Relaxed structures from a DFT study of an O vacancy holding one H in amorphous In-Zn oxide (In:Zn = 1:3)

They can include metastable forms and reference structures, such as a clean host or a free molecule. Learned potentials proposed many of the starting structures, and made any amorphous part.

A periodic cell (HIn18O80Zn54, charge +1), relaxed in r2SCAN:
153
Lattice="12.3963 0 0 0 12.3963 0 0 0 12.3963" pbc="T T T"
Zn 5.506 1.386 0.103
O 2.917 4.49 0.148
In 10.177 6.764 0.147
O 1.741 7.195 0.123
O 11.131 8.709 0.201
Zn 5.499 10.556 0.172
O 10.4 2.085 0.313
O 1.682 1.474 0.415
Zn 7.389 4.458 0.357
O 9.222 4.945 0.584
Zn 7.435 8.563 0.685
Zn 3.243 8.16 0.877
Zn 0.602 5.758 1.017
O 1.204 10.245 1.083
Zn 12.309 2.028 1.211
Zn 8.658 2.139 1.191
O 4.713 6.805 1.233
H 5.632 3.08 1.377
Zn 12.178 11.518 1.392
O 5.81 4.031 1.504
O 8.868 7.889 1.589
O 6.624 10.066 1.657
O 12.126 3.869 1.807
Zn 2.955 1.094 1.871
In 3.837 4.926 1.913
O 11.431 6.574 2.061
Zn 10.611 8.937 2.08
In 8.374 11.111 2.056
O 7.826 0.661 2.175
O 10.441 10.914 2.314
In 10.257 4.599 2.406
Zn 5.758 0.764 2.564
O 1.933 5.561 2.609
O 12.157 0.653 2.665
O 3.358 8.661 2.728
O 8.583 3.367 2.794
Zn 2.025 10.09 2.883
O 6.78 6.169 3.092
O 2.354 2.501 3.246
In 5.277 7.762 3.15
O 2.405 12.026 3.216
Zn 0.974 3.975 3.326
In 6.59 4.154 3.603
In 8.378 7.338 3.684
Zn 8.316 1.698 3.842
Zn 10.813 12.167 3.837
O 6.391 2.104 3.933
O 4.465 4.53 3.936
O 10.096 8.572 3.923
O 0.81 8.663 3.941
In 2.224 7.099 3.992
O 9.874 5.672 4.148
O 5.561 11.892 4.099
In 11.575 7.056 4.215
In 1.101 1.088 4.27
O 6.77 8.64 4.278
O 8.521 11.135 4.64
Zn 3.582 3.033 4.735
Zn 3.712 11.706 4.66
O 9.873 1.175 4.809
O 0.001 2.993 4.809
O 4.083 7.165 4.829
Zn 6.639 10.476 4.78
O 0.746 5.947 5.136
O 11.776 11.05 5.309
Zn 5.867 0.994 5.484
O 3.951 1.222 5.474
In 10.02 9.91 5.546
O 2.904 10.196 5.521
Zn 8.646 5.089 5.637
O 6.684 4.476 5.746
Zn 5.072 5.639 5.706
Zn 10.766 2.577 5.846
O 8.349 6.946 5.839
In 0.9 9.572 5.904
Zn 8.686 0.187 6.1
Zn 0.85 4.149 6.151
O 11.51 8.083 6.223
O 1.198 0.671 6.298
O 2.675 3.54 6.475
O 9.304 3.658 6.627
In 3.915 8.708 6.588
O 5.844 9.901 6.592
O 7.219 1.189 6.779
In 7 8.131 6.862
Zn 9.87 7.375 7.003
Zn 7.371 3.113 7.079
Zn 0.373 6.699 7.146
O 5.153 7.086 7.067
O 1.941 7.974 7.087
O 8.902 9.142 7.148
Zn 12.175 12.043 7.131
In 2.923 1.416 7.245
O 9.98 11.801 7.348
O 11.169 2.304 7.812
O 0.045 4.846 7.809
O 0.928 10.476 7.892
Zn 10.525 4.243 8.145
Zn 5.545 10.887 8.25
O 4.182 12.372 8.334
Zn 2.814 4.197 8.363
O 9.857 6.157 8.433
Zn 9.078 10.518 8.514
O 4.639 4.611 8.6
Zn 10.316 0.81 8.702
O 3.936 9.629 8.72
Zn 2.589 11.131 8.797
Zn 0.339 2.266 8.884
Zn 5.151 6.415 8.874
O 7.038 7.212 8.862
Zn 1.433 8.62 8.883
O 2.272 2.285 9.013
O 7.205 3.637 8.979
O 12.394 7.335 9.127
O 12.136 0.181 9.191
O 7.268 10.457 9.32
Zn 10.596 7.765 9.596
In 8.234 5.637 9.699
O 10.445 9.773 9.732
Zn 12.193 10.686 9.661
Zn 0.212 5.55 9.857
O 1.974 4.815 10.012
O 8.989 0.627 10.125
Zn 5.466 3.765 10.069
O 9.739 3.99 10.1
Zn 7.532 8.615 10.1
Zn 4.19 0.581 10.205
In 8.283 2.543 10.331
O 4.201 7.018 10.493
Zn 4.206 8.933 10.459
O 2.422 12.142 10.55
O 1.203 9.598 10.555
O 9.065 7.393 10.819
Zn 7.523 11.708 10.809
O 0.189 2.582 10.851
O 4.476 2.343 11.028
Zn 0.65 0.604 11.068
O 6.617 5.243 11.145
In 2.317 2.974 11.257
Zn 2.737 6.025 11.289
O 5.712 12.126 11.388
Zn 11.053 3.697 11.585
O 6.3 8.62 11.597
Zn 10.292 10.137 11.64
O 11.792 5.54 11.687
Zn 10.064 0.405 11.833
Zn 5.596 6.728 11.871
Zn 2.23 10.818 11.908
O 11.689 11.753 11.883
O 7.307 2.438 12.163
Zn 0.605 8.696 12.197
O 3.814 9.711 12.177
O 8.795 11.215 12.255

A periodic cell (HIn18O80Zn54, charge +1), relaxed in HSE06:
153
Lattice="12.3963 0 0 0 12.3963 0 0 0 12.3963" pbc="T T T"
Zn 5.516 1.404 0.061
In 10.161 6.769 0.148
O 1.744 7.195 0.138
Zn 5.476 10.618 0.122
O 2.932 4.473 0.158
O 11.125 8.7 0.211
O 10.406 2.095 0.297
O 1.662 1.484 0.419
Zn 7.375 4.473 0.365
O 9.21 4.966 0.606
Zn 7.378 8.597 0.751
Zn 3.258 8.155 0.887
Zn 0.584 5.78 1.041
O 1.205 10.239 1.092
Zn 12.287 2.032 1.239
Zn 8.675 2.184 1.193
O 4.715 6.781 1.243
H 5.63 3.075 1.392
Zn 12.179 11.512 1.401
O 5.804 4.021 1.512
O 8.842 7.879 1.581
O 6.657 10.202 1.564
O 12.088 3.875 1.834
Zn 2.92 1.083 1.88
In 3.828 4.912 1.917
In 8.418 11.177 1.883
O 11.413 6.587 2.078
Zn 10.576 8.918 2.087
O 7.873 0.687 2.173
O 10.421 10.901 2.303
In 10.237 4.634 2.42
Zn 5.796 0.735 2.58
O 1.933 5.552 2.614
O 12.138 0.636 2.686
O 3.344 8.614 2.748
O 8.589 3.386 2.807
Zn 2.029 10.066 2.89
O 6.771 6.138 3.138
In 5.239 7.682 3.179
O 2.392 12.013 3.228
O 2.326 2.483 3.255
Zn 0.955 3.971 3.332
In 6.566 4.132 3.609
In 8.353 7.351 3.675
Zn 8.34 1.711 3.844
O 6.412 2.094 3.937
O 4.452 4.507 3.92
O 10.082 8.559 3.936
Zn 10.781 12.137 3.856
In 2.208 7.076 4.004
O 0.811 8.643 3.963
O 6.761 8.689 4.072
O 5.569 11.885 4.123
O 9.853 5.7 4.158
In 11.565 7.059 4.224
In 1.083 1.082 4.27
Zn 3.562 3.021 4.734
Zn 6.676 10.461 4.749
O 8.544 11.125 4.749
Zn 3.713 11.704 4.661
O 9.872 1.168 4.829
O 0.001 2.986 4.821
O 4.058 7.125 4.855
O 0.729 5.937 5.123
O 11.769 11.008 5.32
Zn 5.871 0.992 5.486
O 3.953 1.22 5.481
O 2.912 10.177 5.523
Zn 8.602 5.107 5.62
In 10.021 9.877 5.562
O 6.671 4.455 5.745
Zn 5.083 5.628 5.742
Zn 10.756 2.582 5.846
O 8.275 6.976 5.827
In 0.912 9.564 5.904
Zn 8.695 0.175 6.137
Zn 0.843 4.146 6.158
O 11.499 8.055 6.221
O 1.194 0.65 6.282
O 2.663 3.526 6.477
O 9.306 3.693 6.616
In 3.917 8.696 6.584
O 5.86 9.859 6.573
O 7.223 1.193 6.786
Zn 9.845 7.341 6.96
In 7.011 8.138 6.964
Zn 7.392 3.109 7.087
Zn 0.369 6.699 7.146
O 5.164 7.101 7.078
O 1.942 7.976 7.078
Zn 12.172 12.025 7.127
In 2.904 1.407 7.226
O 8.926 9.117 7.177
O 10.01 11.805 7.38
O 11.176 2.327 7.81
O 0.049 4.852 7.816
O 0.938 10.467 7.89
Zn 10.522 4.26 8.135
Zn 5.541 10.872 8.223
O 4.171 12.364 8.307
Zn 2.823 4.17 8.374
O 9.836 6.169 8.425
Zn 9.11 10.506 8.52
O 4.642 4.612 8.577
Zn 10.335 0.831 8.693
O 3.951 9.617 8.723
Zn 2.604 11.119 8.802
Zn 0.345 2.268 8.889
Zn 5.131 6.413 8.881
O 7.026 7.21 8.905
Zn 1.421 8.616 8.877
O 2.282 2.264 9
O 7.224 3.65 8.987
O 0.003 7.326 9.128
O 12.151 0.193 9.197
O 7.284 10.439 9.305
Zn 10.598 7.763 9.58
In 8.241 5.647 9.71
O 10.476 9.768 9.731
Zn 12.213 10.696 9.651
Zn 0.228 5.551 9.865
Zn 5.475 3.773 10.048
O 1.982 4.801 10.026
O 8.992 0.685 10.099
O 9.745 4.019 10.11
Zn 7.545 8.614 10.144
Zn 4.175 0.607 10.168
In 8.298 2.586 10.348
O 4.186 7.009 10.501
Zn 4.229 8.921 10.467
O 1.203 9.591 10.557
O 2.432 12.132 10.555
Zn 7.537 11.749 10.74
O 0.206 2.596 10.847
O 9.08 7.387 10.816
O 4.46 2.361 11.004
Zn 0.674 0.614 11.07
O 6.627 5.245 11.143
In 2.316 2.98 11.269
Zn 2.733 6.013 11.312
O 5.727 12.159 11.324
Zn 11.069 3.711 11.589
O 6.295 8.599 11.614
Zn 10.344 10.144 11.631
O 11.788 5.558 11.701
Zn 10.108 0.437 11.767
Zn 5.591 6.72 11.866
Zn 2.229 10.796 11.902
O 11.71 11.763 11.888
O 7.322 2.459 12.159
Zn 0.603 8.691 12.207
O 3.821 9.709 12.18
O 8.837 11.254 12.163

A periodic cell (HIn18O80Zn54, charge +1), relaxed in r2SCAN:
153
Lattice="12.3963 0 0 0 12.3963 0 0 0 12.3963" pbc="T T T"
In 10.323 6.764 0.019
O 3.924 9.889 0.022
O 2.522 4.546 0.105
O 1.58 1.613 0.235
O 10.499 2.077 0.178
O 1.785 7.253 0.23
O 11.14 8.716 0.225
Zn 7.324 4.434 0.361
O 9.059 5.237 0.648
Zn 4.807 11.652 0.569
Zn 0.701 5.651 1.002
Zn 3.383 8.155 0.96
Zn 8.783 2.074 1.113
O 1.257 10.239 1.132
Zn 12.276 2.044 1.194
O 5.695 3.638 1.243
O 4.69 6.601 1.256
Zn 12.228 11.533 1.317
Zn 3.079 1.281 1.412
Zn 6.569 9.069 1.372
O 6.402 11.025 1.539
In 3.809 4.658 1.677
O 8.571 8.792 1.699
O 12.019 3.878 1.812
In 8.577 10.979 1.764
O 11.384 6.632 2.013
Zn 10.618 8.915 2.114
O 8.261 0.561 2.199
O 10.626 10.891 2.305
In 10.168 4.704 2.363
O 12.249 0.642 2.639
O 1.935 5.387 2.642
Zn 6.252 0.23 2.731
O 8.612 3.325 2.699
H 2.757 11.897 2.67
O 3.329 8.314 2.893
Zn 1.908 9.68 2.894
O 2.39 2.331 3.073
O 6.943 5.979 3.119
Zn 0.944 3.833 3.251
In 6.503 3.921 3.37
In 5.147 7.09 3.35
O 6.458 8.72 3.44
In 8.298 7.545 3.546
O 2.322 11.602 3.491
O 4.468 4.435 3.648
Zn 8.498 1.689 3.805
O 6.523 1.878 3.835
Zn 10.894 12.081 3.827
O 10.11 8.585 3.987
O 9.776 5.791 4.099
In 2.224 6.827 4.117
O 0.841 8.488 4.065
In 1.15 1.046 4.242
In 11.544 7.042 4.213
O 5.586 11.732 4.35
Zn 3.59 3.017 4.582
O 9.935 1.033 4.849
O 0.042 2.913 4.771
Zn 6.636 10.19 4.763
O 8.464 10.904 4.833
Zn 3.775 11.566 4.895
O 4.036 6.802 5.122
O 0.641 5.876 5.204
O 3.976 1.226 5.39
Zn 8.387 5.189 5.405
O 11.864 10.978 5.384
Zn 5.899 0.974 5.49
O 6.585 4.324 5.629
Zn 10.723 2.581 5.738
O 8.095 7.118 5.712
In 10.072 9.882 5.728
O 2.955 10.091 5.742
In 0.943 9.457 5.996
Zn 8.615 0.053 6.067
Zn 0.843 4.093 6.109
O 1.304 0.641 6.253
O 2.724 3.574 6.328
Zn 5.098 5.403 6.3
O 11.495 8.018 6.261
O 9.299 3.8 6.384
O 5.917 9.801 6.62
In 3.956 8.587 6.715
O 7.26 1.177 6.778
Zn 9.782 7.214 6.755
Zn 7.48 3.089 6.94
Zn 12.34 11.98 7.125
In 3.005 1.434 7.19
Zn 0.348 6.64 7.181
O 5.294 7.142 7.247
O 1.973 7.87 7.211
In 7.11 8.179 7.255
O 9.91 11.659 7.326
O 9.046 9 7.401
O 11.049 2.316 7.693
O 0.042 4.737 7.82
Zn 10.446 4.27 8.01
O 1.02 10.416 7.96
Zn 2.797 4.289 8.205
O 4.658 4.787 8.269
O 9.758 6.147 8.3
Zn 5.578 10.854 8.283
O 4.219 12.391 8.308
Zn 10.328 0.74 8.533
Zn 0.292 2.356 8.662
Zn 9.027 10.539 8.652
O 2.244 2.393 8.85
O 7.231 3.665 8.832
Zn 2.706 11.06 8.847
O 4.103 9.62 8.94
Zn 1.435 8.555 8.987
O 12.175 0.208 9.065
Zn 5.085 6.56 9.066
O 12.348 7.293 9.105
O 7.008 7.298 9.176
Zn 10.534 7.852 9.346
O 7.24 10.423 9.488
In 8.266 5.672 9.744
O 10.528 9.814 9.71
Zn 12.262 10.73 9.69
Zn 5.49 3.875 9.773
Zn 0.205 5.505 9.809
O 2.074 4.99 9.864
O 9.016 0.625 9.984
O 9.747 4.047 10.041
In 8.331 2.539 10.143
Zn 4.212 0.708 10.172
Zn 7.598 8.633 10.513
O 2.472 12.167 10.532
O 0.178 2.661 10.598
O 1.228 9.585 10.613
O 4.223 7.114 10.666
O 4.398 2.615 10.807
O 9.192 7.413 10.773
Zn 4.583 9.073 10.765
Zn 0.696 0.681 10.946
Zn 7.379 11.781 10.928
In 2.245 3.103 11.034
O 6.591 5.179 11.062
Zn 2.671 6.161 11.279
O 5.699 0.194 11.407
Zn 11.095 3.65 11.464
Zn 10.155 0.421 11.62
Zn 10.334 10.096 11.596
O 11.858 5.473 11.662
O 11.786 11.769 11.789
O 6.303 8.529 11.929
Zn 2.277 10.796 11.886
O 7.553 2.506 12.047
Zn 5.698 6.649 11.972
O 8.889 11.279 12.08
Zn 5.617 2.079 12.346
Zn 0.634 8.713 12.275

A periodic cell (HIn18O80Zn54, charge +1), relaxed in HSE06:
153
Lattice="12.3963 0 0 0 12.3963 0 0 0 12.3963" pbc="T T T"
In 10.329 6.755 0.015
O 3.92 9.881 0.014
O 2.557 4.533 0.114
O 1.57 1.628 0.243
O 10.494 2.082 0.182
O 1.787 7.248 0.221
O 11.134 8.699 0.22
Zn 7.329 4.445 0.359
Zn 4.85 11.62 0.523
O 9.059 5.261 0.669
Zn 0.697 5.668 1.017
Zn 3.376 8.149 0.965
Zn 8.777 2.086 1.122
O 1.253 10.226 1.139
Zn 12.264 2.049 1.214
O 5.699 3.666 1.247
O 4.705 6.612 1.266
Zn 12.226 11.52 1.33
Zn 3.07 1.315 1.428
Zn 6.588 9.065 1.366
O 6.42 11.018 1.538
In 3.822 4.683 1.687
O 8.568 8.801 1.714
In 8.579 10.988 1.732
O 12.002 3.884 1.833
O 11.382 6.64 2.02
Zn 10.6 8.908 2.111
O 8.263 0.557 2.195
O 10.609 10.884 2.299
In 10.162 4.717 2.368
O 1.944 5.396 2.64
Zn 6.248 0.23 2.729
O 12.244 0.633 2.653
O 8.61 3.341 2.7
H 2.763 11.898 2.678
O 3.327 8.31 2.893
Zn 1.913 9.684 2.908
O 2.365 2.33 3.099
O 6.931 5.982 3.15
Zn 0.937 3.848 3.259
In 6.488 3.924 3.366
In 5.149 7.109 3.355
O 6.464 8.714 3.446
O 2.32 11.611 3.49
O 4.46 4.41 3.645
In 8.292 7.541 3.555
Zn 8.492 1.698 3.793
O 6.521 1.887 3.823
Zn 10.876 12.075 3.824
O 10.101 8.567 3.989
O 9.777 5.797 4.095
In 2.224 6.83 4.112
O 0.844 8.481 4.074
In 1.13 1.057 4.247
In 11.544 7.041 4.213
O 5.582 11.731 4.345
Zn 3.579 3.003 4.592
O 9.928 1.037 4.842
O 0.037 2.916 4.782
Zn 6.641 10.2 4.762
O 8.473 10.898 4.857
Zn 3.769 11.571 4.895
O 4.032 6.799 5.104
O 0.644 5.874 5.178
O 3.974 1.216 5.412
Zn 8.377 5.18 5.388
O 11.851 10.944 5.382
Zn 5.9 0.979 5.474
O 6.583 4.316 5.626
Zn 10.719 2.575 5.747
O 8.088 7.111 5.714
In 10.069 9.862 5.711
O 2.953 10.078 5.73
In 0.945 9.454 5.993
Zn 8.639 0.05 6.08
Zn 0.843 4.1 6.111
O 1.287 0.628 6.243
O 2.714 3.556 6.339
Zn 5.105 5.407 6.298
O 11.489 8 6.252
O 9.302 3.81 6.387
O 5.911 9.79 6.617
In 3.948 8.588 6.707
O 7.268 1.179 6.755
Zn 9.771 7.21 6.754
Zn 7.489 3.087 6.944
Zn 12.315 11.965 7.119
In 2.978 1.419 7.186
Zn 0.344 6.646 7.174
O 5.284 7.154 7.235
O 1.969 7.878 7.195
In 7.103 8.177 7.237
O 9.943 11.671 7.339
O 9.036 9.003 7.369
O 11.053 2.322 7.703
O 0.04 4.753 7.813
Zn 10.448 4.276 8.005
O 1.017 10.413 7.954
Zn 2.812 4.26 8.222
O 4.662 4.793 8.271
O 9.757 6.155 8.308
Zn 5.568 10.844 8.276
O 4.202 12.389 8.304
Zn 10.33 0.751 8.552
Zn 9.048 10.521 8.631
Zn 0.293 2.329 8.68
O 7.241 3.654 8.842
O 2.25 2.373 8.852
O 4.095 9.617 8.936
Zn 2.704 11.064 8.858
Zn 1.423 8.562 8.974
O 12.179 0.211 9.073
Zn 5.096 6.563 9.055
O 7.019 7.296 9.149
O 12.358 7.29 9.111
Zn 10.543 7.839 9.36
O 7.255 10.423 9.467
In 8.273 5.683 9.741
O 10.533 9.804 9.71
Zn 12.263 10.732 9.685
Zn 5.5 3.877 9.767
Zn 0.219 5.503 9.806
O 2.078 4.97 9.878
O 9.015 0.663 9.997
O 9.742 4.062 10.052
Zn 4.207 0.714 10.168
In 8.335 2.566 10.168
Zn 7.596 8.629 10.496
O 2.472 12.165 10.547
O 0.19 2.666 10.607
O 1.224 9.587 10.61
O 4.227 7.104 10.659
O 4.394 2.621 10.802
O 9.193 7.403 10.778
Zn 4.573 9.06 10.76
Zn 7.402 11.798 10.886
Zn 0.704 0.682 10.964
In 2.244 3.105 11.048
O 6.609 5.194 11.055
Zn 2.687 6.142 11.29
O 5.713 0.194 11.38
Zn 11.101 3.652 11.465
Zn 10.16 0.425 11.625
Zn 10.351 10.098 11.596
O 11.859 5.475 11.668
O 11.786 11.769 11.798
O 6.309 8.532 11.917
Zn 2.27 10.783 11.89
Zn 5.698 6.66 11.964
O 7.549 2.518 12.053
O 8.896 11.279 12.064
Zn 5.609 2.094 12.341
Zn 0.631 8.71 12.273
